Relaxed point defects in PtZn2O4 (Imma)

Each is one defect in a periodic cell, named by the atoms that it adds and removes. Nearby atoms may have rearranged, and its site needn't be the most stable one. Unless it was free, the lattice is the bulk crystal's, which may come from another functional.

One interstitial Pt atom (O48Pt13Zn24, charge +2), loosely relaxed in r2SCAN:
85
Lattice="-5.8821 0 8.6709 -5.8821 0 -8.6709 -2.941 -9.1943 -4.3355" pbc="T T T"
Zn -8.841 -7.66 -9.937
O -10.485 -7.692 -8.748
Pt -5.964 -6.183 -8.658
Pt -6.011 -3.089 -8.661
O -7.267 -7.729 -8.647
O -7.392 -4.705 -8.574
Pt -9.335 -5.25 -7.65
O -5.868 -9.14 -6.657
O -11.821 -9.038 -6.638
O -5.851 -6.194 -6.635
O -5.989 -3.034 -6.627
O -5.924 -0.132 -6.643
Zn -10.293 -7.764 -6.499
Zn -4.461 -1.512 -6.501
Zn -7.437 -1.428 -6.461
O -8.849 -9.104 -6.358
Zn -7.273 -7.81 -6.415
O -8.536 -6.32 -6.199
Zn -4.864 -4.583 -6.175
Zn -7.431 -4.391 -6.247
O -8.813 -2.894 -6.212
O -13.366 -7.734 -4.378
O -4.283 -7.665 -4.375
O -4.199 -4.643 -4.381
O -4.285 -1.584 -4.36
O -10.223 -7.678 -4.334
O -7.544 -7.677 -4.28
O -10.233 -4.594 -4.25
O -7.604 -4.576 -4.265
O -7.572 -1.51 -4.274
Pt -2.964 -0.038 -4.348
Pt -8.888 -6.145 -4.231
Pt -8.928 -3.024 -4.22
Zn -11.799 -7.695 -3.052
Zn -5.904 -7.692 -3.113
Zn -5.912 -1.514 -3.111
O -3.049 -6.056 -2.361
Zn -4.579 -4.607 -2.404
O -2.98 -3.2 -2.352
O -8.992 -6.017 -2.232
Zn -7.5 -4.557 -2.186
O -8.985 -3.169 -2.195
O -6.082 -6.044 -2.145
Zn -1.594 -4.652 -2.136
Zn -10.44 -4.621 -2.119
O -5.978 -3.152 -2.114
O -11.909 -6.071 -2.001
O -11.901 -3.22 -1.991
Zn -8.876 -7.689 -1.28
Zn -2.993 -1.592 -1.281
Zn -8.89 -1.509 -1.246
O -4.638 -4.536 -0.376
Pt -5.905 -6.129 -0.171
O -7.222 -4.592 -0.134
Pt -5.934 -3.026 -0.102
Pt -5.959 -9.178 -0.003
O -10.471 -7.677 0.006
O -7.267 -7.63 0.016
O -10.53 -1.603 0.015
O -7.288 -1.52 -0.001
O -4.587 -1.524 -0.022
O -1.428 -1.537 0.027
Pt -5.933 -0.006 0.015
Pt -0.054 -0.034 -0.001
O -10.536 -4.62 0.119
Zn -8.595 -4.628 1.171
O -5.255 -5.923 1.796
O -5.952 -2.945 1.941
O -5.926 -0.12 2.026
Zn -7.456 -7.798 2.098
Zn -10.298 -7.705 2.146
Zn -7.397 -1.542 2.145
Zn -4.458 -1.559 2.164
O -8.897 -9.155 2.317
O -8.705 -6.252 2.267
O -8.955 -3.064 2.275
O -8.858 -0.154 2.304
O -3.037 -0.085 2.319
Zn -5.829 -4.495 3.089
Pt -8.771 -6.178 4.316
O -7.437 -4.63 4.303
Pt -8.794 -3.095 4.316
O -7.495 -1.554 4.295
O -4.376 -1.505 4.378
Zn -5.961 -1.599 5.616

One interstitial Pt atom (O48Pt13Zn24, charge +3, atomic moments summing to 1 μB), loosely relaxed in r2SCAN:
85
Lattice="-5.8821 0 8.6709 -5.8821 0 -8.6709 -2.941 -9.1943 -4.3355" pbc="T T T"
Zn -7.352 -4.604 -10.839
Zn -8.809 -7.669 -9.916
O -7.182 -4.603 -8.76
O -10.446 -7.652 -8.68
Pt -5.882 -0.002 -8.67
O -7.215 -7.666 -8.634
Zn -7.715 -4.607 -6.93
O -5.977 -6.164 -6.654
O -5.975 -3.042 -6.653
O -11.784 -9.056 -6.649
O -5.847 -9.107 -6.648
O -5.847 -0.1 -6.647
Zn -10.294 -7.745 -6.504
Zn -7.293 -7.745 -6.465
Zn -4.411 -7.667 -6.503
Pt -10.293 -4.603 -6.503
Zn -7.294 -1.462 -6.465
Zn -4.412 -1.542 -6.503
O -8.803 -9.057 -6.358
O -8.9 -6.111 -6.285
O -8.898 -3.098 -6.287
Zn -5.688 -4.604 -5.458
O -13.368 -7.666 -4.373
O -7.461 -7.699 -4.352
O -4.286 -7.674 -4.371
O -7.459 -1.507 -4.351
O -4.285 -1.531 -4.371
O -10.141 -7.651 -4.327
Pt -8.779 -6.152 -4.251
Pt -2.944 -6.158 -4.288
O -7.432 -4.603 -4.337
Pt -8.779 -3.055 -4.253
Pt -2.942 -3.046 -4.29
Pt -8.822 -0.008 -4.337
O -10.062 -4.602 -4.217
O -4.243 -4.602 -4.24
Zn -11.777 -7.669 -3.09
Zn -5.864 -7.697 -3.082
Zn -5.861 -1.506 -3.081
O -8.791 -6.049 -2.254
O -2.953 -6.046 -2.294
O -8.791 -3.155 -2.255
O -2.952 -3.16 -2.295
Zn -10.293 -4.602 -2.176
Zn -7.353 -4.603 -2.168
Zn -4.411 -4.602 -2.16
O -5.913 -6.049 -2.082
O -5.914 -3.156 -2.083
O -11.751 -6.046 -2.042
O -11.752 -3.161 -2.04
Zn -8.842 -7.697 -1.254
Zn -8.845 -1.506 -1.255
Zn -2.927 -1.539 -1.246
Pt -5.927 -6.153 -0.085
O -10.458 -4.602 -0.096
O -4.644 -4.602 -0.119
Pt -5.929 -3.054 -0.088
O -10.422 -7.674 0.034
O -7.245 -7.701 0.016
Pt -11.761 -6.152 -0.046
O -7.272 -4.603 0
Pt -11.763 -3.054 -0.044
O -4.564 -1.553 -0.01
O -10.423 -1.532 0.034
O -7.246 -1.505 0.014
O -1.334 -1.539 0.037
Pt -5.883 -0.005 0
Zn -9.013 -4.606 1.122
O -5.806 -6.108 1.948
O -5.804 -3.096 1.947
O -5.903 -0.148 2.023
Zn -7.412 -7.744 2.13
Zn -7.412 -1.462 2.128
Zn -4.411 -1.459 2.168
O -8.857 -9.107 2.312
O -8.73 -6.165 2.319
O -8.726 -3.044 2.317
O -8.858 -0.101 2.312
O -2.92 -0.147 2.311
Zn -6.989 -4.602 2.595
O -4.259 -1.554 4.344
O -7.484 -1.54 4.297
Pt -8.822 -0.009 4.335
O -7.526 -4.603 4.424
Zn -5.894 -1.54 5.582

One interstitial Pt atom (O48Pt13Zn24, charge +1, atomic moments summing to 0.9 μB), loosely relaxed in r2SCAN:
85
Lattice="-5.8821 0 8.6709 -5.8821 0 -8.6709 -2.941 -9.1943 -4.3355" pbc="T T T"
Zn -8.84 -7.642 -9.928
O -10.517 -7.692 -8.774
Pt -5.956 -3.056 -8.669
O -7.282 -7.769 -8.628
Pt -5.998 -6.212 -8.623
O -7.542 -4.867 -8.486
Pt -9.403 -5.348 -7.631
O -11.818 -9.043 -6.675
O -5.851 -9.146 -6.643
O -5.851 -6.231 -6.607
O -5.971 -3.009 -6.618
O -5.901 -0.097 -6.643
Zn -10.296 -7.789 -6.502
Zn -4.434 -1.505 -6.538
Zn -7.412 -1.417 -6.5
O -8.849 -9.132 -6.362
Zn -7.266 -7.831 -6.401
Zn -7.475 -4.361 -6.366
O -8.561 -6.377 -6.195
O -8.818 -2.881 -6.238
Zn -4.934 -4.587 -6.141
O -13.331 -7.669 -4.377
O -4.286 -7.64 -4.379
O -4.204 -4.624 -4.373
O -4.28 -1.579 -4.364
Pt -2.941 -9.181 -4.335
O -10.218 -7.688 -4.32
O -7.545 -7.684 -4.273
O -10.232 -4.6 -4.266
O -7.6 -4.58 -4.329
O -7.569 -1.51 -4.304
Pt -2.949 -0.046 -4.335
Pt -8.885 -6.145 -4.242
Pt -8.922 -3.029 -4.247
Zn -5.888 -7.692 -3.129
Zn -5.909 -1.531 -3.134
Zn -11.799 -7.683 -3.031
O -3.044 -6.036 -2.353
Zn -4.571 -4.607 -2.392
O -2.985 -3.187 -2.329
O -8.995 -6.011 -2.24
O -6.088 -6.046 -2.158
Zn -7.493 -4.559 -2.22
O -8.967 -3.167 -2.219
Zn -10.442 -4.616 -2.108
O -5.978 -3.161 -2.118
O -11.929 -6.066 -1.968
Zn -1.6 -4.62 -2.045
O -11.883 -3.213 -2.013
Zn -8.9 -7.689 -1.291
Zn -8.886 -1.496 -1.258
Zn -2.942 -1.582 -1.247
O -4.673 -4.583 -0.367
Pt -5.96 -6.142 -0.176
O -7.257 -4.589 -0.141
Pt -5.941 -3.041 -0.102
Pt -5.968 -9.187 -0.03
O -10.454 -7.682 0.013
O -7.299 -7.656 0
O -7.273 -1.53 -0.005
O -4.583 -1.544 -0.026
O -1.37 -1.475 0.015
Pt -5.927 -0.019 0.012
O -10.549 -4.666 0.127
O -10.35 -1.394 0.052
Zn -8.668 -4.627 1.145
O -5.39 -5.988 1.824
O -5.952 -2.959 1.938
O -5.923 -0.13 2.023
Zn -7.415 -7.75 2.109
Zn -10.274 -7.703 2.145
Zn -7.397 -1.554 2.147
Zn -4.456 -1.569 2.149
O -8.854 -9.12 2.317
O -8.7 -6.232 2.275
O -8.933 -3.059 2.291
O -8.831 -0.139 2.329
O -3.036 -0.092 2.29
Zn -5.86 -4.512 3.091
Pt -8.767 -6.153 4.323
O -7.437 -4.613 4.335
Pt -8.787 -3.083 4.333
O -7.473 -1.553 4.308
O -4.379 -1.518 4.364
Zn -5.933 -1.578 5.638

O in place of one Zn atom (O49Pt12Zn23, charge -2), loosely relaxed in r2SCAN:
84
Lattice="-5.8821 0 8.6709 -5.8821 0 -8.6709 -2.941 -9.1943 -4.3355" pbc="T T T"
O -8.846 -6.905 -10.302
Pt -5.876 -6.156 -8.655
O -7.22 -4.614 -8.669
Pt -5.878 -3.076 -8.666
O -10.555 -7.723 -8.581
O -7.126 -7.691 -8.555
Zn -8.832 -4.638 -7.435
O -5.995 -0.213 -6.749
O -11.812 -9.13 -6.57
O -5.858 -9.096 -6.625
O -5.869 -6.253 -6.636
O -5.896 -3.004 -6.641
Zn -10.323 -7.683 -6.512
Zn -7.371 -7.676 -6.493
Zn -4.421 -7.675 -6.487
Zn -7.392 -1.601 -6.509
Zn -4.483 -1.472 -6.471
O -8.867 -9.103 -6.364
O -8.874 -6.246 -6.369
O -8.863 -2.988 -6.381
Zn -5.904 -4.633 -5.611
O -13.365 -7.661 -4.365
O -7.583 -7.682 -4.396
Pt -8.867 -6.165 -4.354
O -7.502 -4.639 -4.355
O -4.289 -4.579 -4.389
O -10.228 -7.677 -4.326
O -4.225 -7.65 -4.326
O -10.208 -4.598 -4.329
Pt -8.848 -3.106 -4.344
O -7.529 -1.561 -4.306
O -4.292 -1.519 -4.318
Pt -8.886 -0.042 -4.267
Zn -5.918 -1.512 -3.089
Zn -11.877 -7.658 -3.003
O -2.912 -5.753 -2.48
O -8.824 -6.056 -2.323
O -8.806 -3.23 -2.328
O -2.941 -3.139 -2.321
Zn -4.631 -7.779 -2.243
Zn -7.314 -4.704 -2.212
Zn -13.154 -4.5 -2.194
Zn -4.479 -4.508 -2.19
Zn -10.265 -4.633 -2.148
O -5.793 -6.054 -1.973
O -11.773 -6.005 -2.013
O -11.717 -3.151 -2.02
O -5.934 -3.157 -2.049
Zn -8.775 -7.688 -1.299
Zn -8.838 -1.603 -1.273
Zn -2.963 -1.516 -1.261
O -1.345 -1.552 -0.052
O -10.394 -7.67 -0.005
O -7.26 -7.675 0.029
Pt -5.901 -6.146 0.037
O -10.41 -4.578 -0.011
O -7.243 -4.582 -0.024
O -4.565 -4.601 0.007
Pt -5.907 -3.069 -0.011
O -10.426 -1.565 -0.017
O -7.267 -1.574 0.004
O -4.569 -1.527 -0.016
Pt -5.93 0.001 -0.015
Zn -8.831 -4.57 1.252
O -5.892 -2.941 1.997
O -5.909 -0.123 2.013
O -5.928 -6.241 2.071
Zn -4.408 -1.49 2.145
O -8.822 -9.079 2.241
Zn -7.362 -7.676 2.17
O -8.836 -6.25 2.212
Zn -7.385 -1.525 2.154
O -8.866 -2.932 2.297
O -8.843 -0.106 2.334
O -2.931 -0.108 2.399
Zn -5.861 -4.574 3.031
Pt -8.804 -6.095 4.239
O -7.472 -4.545 4.268
Pt -8.832 -3.047 4.313
O -7.46 -1.573 4.309
O -4.329 -1.614 4.32
Pt -8.802 0.001 4.365
Zn -5.898 -1.533 5.582
Pt -5.881 -0.021 8.625

O in place of one Zn atom (O49Pt12Zn23, charge -4), loosely relaxed in r2SCAN:
84
Lattice="-5.8821 0 8.6709 -5.8821 0 -8.6709 -2.941 -9.1943 -4.3355" pbc="T T T"
O -8.742 -6.929 -10.434
O -7.278 -4.663 -8.698
Pt -5.934 -3.126 -8.701
O -10.532 -7.699 -8.617
Pt -5.877 -6.152 -8.641
O -7.121 -7.694 -8.522
Zn -8.854 -4.638 -7.448
O -5.948 -0.27 -6.753
O -11.754 -9.143 -6.668
O -5.937 -3.048 -6.705
O -5.833 -9.068 -6.57
O -5.856 -6.248 -6.62
Zn -10.309 -7.693 -6.517
Zn -7.358 -7.683 -6.469
Zn -7.388 -1.615 -6.536
Zn -4.473 -1.508 -6.469
O -8.855 -9.126 -6.357
O -8.864 -6.247 -6.367
O -8.877 -2.997 -6.38
Zn -5.869 -4.633 -5.584
O -12.955 -8.312 -4.45
O -7.589 -7.672 -4.391
O -4.08 -7.711 -4.365
Pt -8.88 -9.19 -4.339
O -10.209 -7.669 -4.336
Pt -8.879 -6.155 -4.35
O -10.221 -4.594 -4.324
O -7.527 -4.635 -4.339
Pt -8.854 -3.102 -4.348
Pt -3.025 -2.969 -4.338
O -7.512 -1.574 -4.341
O -4.308 -1.405 -4.285
O -4.726 -4 -4.205
Zn -5.907 -1.564 -3.097
Zn -12.092 -7.663 -2.913
O -2.941 -5.721 -2.574
Zn -4.55 -7.775 -2.314
O -8.828 -6.042 -2.316
Zn -4.529 -4.514 -2.28
O -8.83 -3.198 -2.329
O -2.986 -3.093 -2.313
Zn -7.321 -4.679 -2.207
Zn -10.281 -4.626 -2.159
O -11.752 -3.187 -2.065
O -5.803 -6.076 -1.973
O -11.788 -6.013 -2.001
O -5.993 -3.14 -1.96
Zn -8.769 -7.664 -1.26
Zn -8.85 -1.542 -1.255
Zn -2.986 -1.503 -1.23
Pt -11.697 -0.136 -0.066
O -7.231 -7.685 0.036
O -10.366 -7.644 0.028
Pt -5.909 -6.136 0.037
O -10.422 -4.589 -0.032
O -7.257 -4.574 -0.001
O -4.579 -4.588 0.001
Pt -5.924 -3.057 0.03
O -10.419 -1.713 -0.024
O -7.282 -1.557 0.043
O -1.416 -1.606 -0.032
O -4.581 -1.528 0.018
Pt -11.708 -9.181 0.076
Zn -8.86 -4.565 1.271
O -5.89 -2.921 2.044
O -5.898 -0.09 2.027
O -8.785 -6.271 2.123
O -5.892 -6.224 2.072
Zn -4.396 -1.465 2.141
O -8.764 -9.121 2.235
Zn -10.246 -7.672 2.231
Zn -7.377 -1.508 2.191
Zn -7.304 -7.661 2.322
O -8.901 -2.916 2.3
O -2.896 -0.089 2.331
O -8.826 -0.107 2.413
Zn -5.914 -4.563 3.061
Pt -8.754 -6.057 4.147
O -7.526 -4.444 4.235
O -7.415 -1.561 4.305
O -4.314 -1.592 4.295
Pt -2.976 -0.037 4.352
Zn -5.884 -1.549 5.568
Zn -7.325 -4.502 6.425

O in place of one Zn atom (O49Pt12Zn23, charge -1, atomic moments summing to 0.9 μB), loosely relaxed in r2SCAN:
84
Lattice="-5.8821 0 8.6709 -5.8821 0 -8.6709 -2.941 -9.1943 -4.3355" pbc="T T T"
O -8.864 -6.859 -10.224
O -7.222 -4.61 -8.681
Pt -5.882 -3.073 -8.665
O -10.547 -7.719 -8.629
O -7.136 -7.673 -8.593
Zn -8.827 -4.637 -7.429
O -5.867 -6.259 -6.651
O -6.037 -0.171 -6.745
O -11.796 -9.121 -6.583
O -5.865 -9.103 -6.643
O -5.898 -3 -6.641
Zn -10.317 -7.684 -6.522
Zn -7.366 -7.679 -6.495
Zn -4.426 -7.684 -6.506
Zn -7.402 -1.619 -6.51
Zn -4.506 -1.456 -6.472
O -8.857 -9.099 -6.371
O -8.872 -6.254 -6.374
O -8.874 -2.996 -6.375
Zn -5.898 -4.637 -5.61
O -7.577 -7.688 -4.399
Pt -8.863 -6.159 -4.357
O -7.493 -4.641 -4.352
O -4.293 -4.595 -4.352
Pt -2.96 -3.05 -4.354
O -13.368 -7.665 -4.349
O -10.216 -7.677 -4.337
O -4.231 -7.652 -4.309
O -10.208 -4.601 -4.323
Pt -8.843 -3.11 -4.341
O -7.524 -1.561 -4.315
O -4.298 -1.52 -4.325
Pt -8.893 -0.05 -4.27
Zn -5.924 -1.51 -3.091
Zn -11.825 -7.651 -3.031
O -2.869 -5.817 -2.408
Zn -4.696 -7.831 -2.274
O -8.802 -6.056 -2.326
O -8.796 -3.226 -2.325
O -2.936 -3.174 -2.318
Zn -7.304 -4.704 -2.215
Zn -4.479 -4.472 -2.175
Zn -13.106 -4.449 -2.213
Zn -10.244 -4.63 -2.144
O -5.718 -6.063 -1.978
O -11.787 -5.99 -2.028
O -5.938 -3.162 -2.047
O -11.689 -3.124 -2.017
Zn -8.768 -7.693 -1.308
Zn -8.835 -1.596 -1.275
Zn -2.965 -1.52 -1.262
O -10.405 -7.667 -0.02
O -7.259 -7.673 0.024
Pt -11.75 -6.136 0.005
Pt -5.904 -6.141 0.031
O -10.403 -4.574 -0.009
O -7.243 -4.589 -0.019
O -4.557 -4.607 0.005
Pt -5.906 -3.07 -0.011
O -10.427 -1.557 -0.003
O -7.273 -1.582 0.003
O -1.35 -1.55 -0.05
O -4.568 -1.534 -0.019
Pt -5.933 -0.014 -0.02
Zn -8.828 -4.565 1.26
O -5.912 -2.952 1.997
O -5.92 -0.129 2.009
O -5.935 -6.245 2.056
Zn -7.405 -1.518 2.14
Zn -4.432 -1.513 2.147
O -8.822 -9.064 2.241
Zn -7.357 -7.68 2.17
O -8.844 -6.232 2.284
O -8.879 -2.929 2.308
O -8.868 -0.097 2.318
O -2.965 -0.135 2.392
Zn -5.85 -4.58 3.034
Pt -8.802 -6.109 4.293
O -7.478 -4.556 4.294
O -7.473 -1.567 4.304
O -4.323 -1.614 4.328
Pt -8.807 -0.001 4.348
Zn -5.898 -1.512 5.572
Pt -5.885 -0.023 8.616

O in place of one Zn atom (O49Pt12Zn23, charge -3, atomic moments summing to 0.9 μB), loosely relaxed in r2SCAN:
84
Lattice="-5.8821 0 8.6709 -5.8821 0 -8.6709 -2.941 -9.1943 -4.3355" pbc="T T T"
O -8.82 -6.908 -10.355
Pt -5.871 -6.15 -8.651
O -7.24 -4.633 -8.685
Pt -5.897 -3.098 -8.684
O -10.548 -7.714 -8.585
O -7.126 -7.686 -8.543
Zn -8.839 -4.637 -7.446
O -5.911 -3.017 -6.673
O -5.971 -0.242 -6.748
O -11.793 -9.144 -6.601
O -5.859 -9.078 -6.608
O -5.871 -6.238 -6.63
Zn -10.333 -7.682 -6.501
Zn -7.369 -7.666 -6.489
Zn -7.388 -1.605 -6.525
Zn -4.473 -1.493 -6.475
O -8.867 -9.099 -6.357
Zn -4.413 -7.664 -6.443
O -8.878 -6.242 -6.365
O -8.865 -2.993 -6.379
Zn -5.899 -4.612 -5.595
O -13.241 -7.9 -4.397
O -7.585 -7.674 -4.396
Pt -2.979 -2.996 -4.35
O -10.216 -7.677 -4.321
O -4.179 -7.72 -4.339
Pt -8.875 -6.156 -4.35
O -10.216 -4.597 -4.324
O -7.513 -4.639 -4.347
O -4.45 -4.356 -4.317
Pt -8.85 -3.109 -4.346
O -7.523 -1.568 -4.318
O -4.313 -1.467 -4.309
Pt -8.878 -0.044 -4.281
Zn -5.92 -1.512 -3.088
Zn -11.944 -7.685 -2.981
O -2.924 -5.735 -2.514
Zn -4.606 -7.771 -2.289
O -8.82 -6.057 -2.317
O -8.813 -3.227 -2.331
O -2.955 -3.109 -2.323
Zn -7.312 -4.696 -2.212
Zn -4.498 -4.503 -2.238
Zn -10.271 -4.643 -2.148
O -5.8 -6.061 -1.968
O -11.776 -6.021 -2.013
O -11.723 -3.172 -2.039
O -5.954 -3.144 -2.025
Zn -8.773 -7.684 -1.275
Zn -8.834 -1.598 -1.268
Zn -2.959 -1.504 -1.253
Pt -11.738 -0.088 -0.056
Pt -11.729 -9.188 0.046
O -10.386 -7.662 0.011
O -7.247 -7.679 0.04
Pt -5.91 -6.138 0.041
O -10.407 -4.583 -0.022
O -7.244 -4.572 -0.02
O -4.569 -4.598 -0.002
Pt -5.904 -3.06 -0.005
O -10.405 -1.632 -0.018
O -7.267 -1.568 0.018
O -1.377 -1.591 -0.04
O -4.564 -1.523 -0.006
Pt -5.929 -0.002 -0.009
Zn -8.839 -4.57 1.26
O -5.882 -2.94 2.006
O -5.895 -0.112 2.02
O -5.921 -6.234 2.076
Zn -4.396 -1.484 2.141
O -8.816 -9.103 2.239
Zn -7.356 -7.684 2.218
O -8.822 -6.258 2.176
Zn -7.367 -1.526 2.175
O -8.87 -2.925 2.295
O -8.826 -0.118 2.365
O -2.916 -0.1 2.379
Zn -5.897 -4.569 3.057
Pt -8.79 -6.074 4.207
O -7.488 -4.466 4.266
O -7.435 -1.553 4.306
O -4.323 -1.61 4.31
Zn -5.893 -1.544 5.576
Zn -7.291 -4.501 6.445

O in place of one Pt atom (O49Pt11Zn24, charge -2), loosely relaxed in r2SCAN:
84
Lattice="-5.8821 0 8.6709 -5.8821 0 -8.6709 -2.941 -9.1943 -4.3355" pbc="T T T"
O -8.983 -9.106 -11.082
Zn -8.802 -7.536 -9.895
O -10.406 -7.679 -8.685
O -7.231 -7.651 -8.671
O -7.237 -4.654 -8.652
Zn -8.806 -4.588 -7.418
O -11.683 -9.149 -6.661
O -5.878 -9.094 -6.663
O -5.893 -2.911 -6.668
Zn -7.44 -1.557 -6.703
O -5.817 -6.276 -6.61
Zn -10.28 -7.684 -6.499
Zn -7.312 -7.666 -6.501
O -8.788 -9.093 -6.362
O -8.8 -6.248 -6.37
O -8.869 -2.988 -6.34
Zn -5.854 -4.57 -5.652
O -13.084 -7.296 -4.388
O -7.461 -4.619 -4.362
Pt -2.993 -3.047 -4.396
O -7.472 -1.557 -4.38
O -4.333 -1.5 -4.408
Pt -2.96 0.001 -4.359
O -10.135 -7.677 -4.334
O -7.454 -7.682 -4.335
Pt -8.799 -6.155 -4.344
O -10.145 -4.634 -4.345
O -4.332 -4.586 -4.341
Pt -8.809 -3.09 -4.344
Pt -8.809 -0.027 -4.343
O -4.162 -7.633 -4.043
O -3.426 -8.862 -3.843
Zn -11.761 -7.615 -3.062
Zn -5.889 -1.528 -3.095
Zn -6.004 -7.666 -2.969
O -2.967 -3.151 -2.387
O -8.786 -6.068 -2.32
O -2.892 -5.941 -2.273
O -8.789 -3.215 -2.325
Zn -7.336 -4.607 -2.17
Zn -4.405 -4.563 -2.196
Zn -10.256 -4.618 -2.146
O -11.746 -3.198 -2.056
O -11.744 -5.993 -1.982
O -5.859 -6.002 -2.039
O -5.881 -3.157 -2.025
Zn -8.909 -1.58 -1.258
Zn -2.885 -1.543 -1.294
Zn -8.811 -7.696 -1.225
O -10.43 -7.67 -0.04
O -7.179 -7.67 -0.036
Pt -11.74 -6.129 0.019
Pt -5.867 -6.148 -0.008
O -10.36 -4.642 0
O -7.21 -4.622 0.005
O -4.537 -4.596 0.001
Pt -11.768 -3.094 -0.022
Pt -5.882 -3.074 0.002
O -1.584 -1.919 0.031
O -10.364 -1.679 -0.026
O -7.209 -1.532 -0.007
O -4.548 -1.547 0
Pt -5.869 -0.015 -0.002
Zn -8.815 -4.62 1.291
Zn -10.294 -1.462 1.92
O -8.796 -9.008 2.004
O -5.868 -6.292 1.987
O -5.904 -3.003 2.029
O -5.902 -0.132 2.024
Zn -10.183 -7.725 2.132
Zn -7.383 -1.55 2.152
Zn -4.454 -1.576 2.201
O -8.853 -2.94 2.261
O -8.871 -0.084 2.292
O -2.981 -0.136 2.304
Zn -7.334 -7.826 2.378
O -8.805 -6.222 2.368
Zn -5.897 -4.68 3.056
O -7.495 -4.525 4.286
O -4.258 -1.564 4.344
O -7.526 -1.536 4.29
Pt -8.76 -6.087 4.372
Zn -5.901 -1.52 5.678
Zn -7.345 -4.539 6.512

O in place of one Pt atom (O49Pt11Zn24, charge -4), loosely relaxed in r2SCAN:
84
Lattice="-5.8821 0 8.6709 -5.8821 0 -8.6709 -2.941 -9.1943 -4.3355" pbc="T T T"
Zn -8.812 -7.472 -9.85
O -10.561 -7.58 -8.711
O -7.094 -7.594 -8.681
O -7.224 -4.625 -8.706
Zn -8.807 -4.579 -7.488
O -11.745 -9.139 -6.712
O -5.903 -9.134 -6.69
O -5.828 -6.275 -6.668
O -5.876 -2.986 -6.694
Zn -7.388 -1.493 -6.726
Zn -10.33 -7.675 -6.573
Zn -7.322 -7.666 -6.559
O -8.827 -9.062 -6.407
O -8.838 -6.239 -6.445
O -8.861 -2.96 -6.435
Zn -4.361 -7.813 -6.327
O -5.877 -0.238 -6.301
Zn -5.832 -4.623 -5.666
O -5.896 -0.051 -4.809
Pt -8.826 -9.188 -4.397
O -10.173 -7.674 -4.393
O -7.48 -7.669 -4.394
O -13.264 -7.517 -4.367
O -4.39 -7.492 -4.368
Pt -8.832 -6.154 -4.41
O -10.215 -4.679 -4.408
O -7.502 -4.616 -4.425
O -4.294 -4.574 -4.365
Pt -8.889 -3.107 -4.428
O -7.624 -1.609 -4.415
O -4.153 -1.604 -4.39
Zn -5.883 -1.445 -3.281
Zn -11.836 -7.627 -3.115
Zn -5.821 -7.607 -3.124
O -8.814 -6.054 -2.387
O -8.843 -3.197 -2.409
O -2.923 -3.198 -2.365
O -2.95 -5.987 -2.303
Zn -7.36 -4.556 -2.258
Zn -13.206 -4.599 -2.201
Zn -10.278 -4.614 -2.206
Zn -4.44 -4.555 -2.249
O -5.922 -5.958 -2.066
O -11.742 -3.182 -2.081
O -5.898 -3.085 -2.125
O -11.729 -6.011 -2.028
Zn -8.839 -7.683 -1.289
Zn -8.925 -1.569 -1.316
Zn -2.849 -1.564 -1.299
O -7.247 -7.63 -0.075
O -10.331 -4.571 -0.057
O -4.57 -4.574 -0.058
O -7.284 -4.518 -0.08
Pt -5.9 -3.038 -0.083
O -7.232 -1.511 -0.069
O -4.544 -1.521 -0.066
O -10.395 -7.642 -0.044
Pt -11.684 -6.101 -0.008
Pt -5.964 -6.085 -0.044
Pt -11.745 -3.067 -0.046
O -10.315 -1.681 -0.011
O -1.451 -1.717 -0.005
Zn -8.831 -4.611 1.256
O -8.818 -9.002 1.889
O -5.887 -2.988 1.948
O -5.937 -6.279 1.96
Zn -10.246 -1.503 1.954
O -5.885 -0.119 1.967
Zn -7.347 -1.539 2.112
Zn -4.415 -1.533 2.092
O -2.982 -0.07 2.245
Zn -7.395 -7.81 2.335
O -8.809 -6.21 2.322
O -8.789 -2.958 2.275
O -8.777 -0.08 2.267
Zn -5.928 -4.655 3.003
O -4.311 -1.563 4.244
Pt -8.814 -6.136 4.328
O -7.402 -4.634 4.324
Pt -8.762 -3.098 4.285
O -7.446 -1.562 4.266
Pt -8.766 -0.009 4.293
Pt -3 0 4.27
Zn -5.876 -1.528 5.629
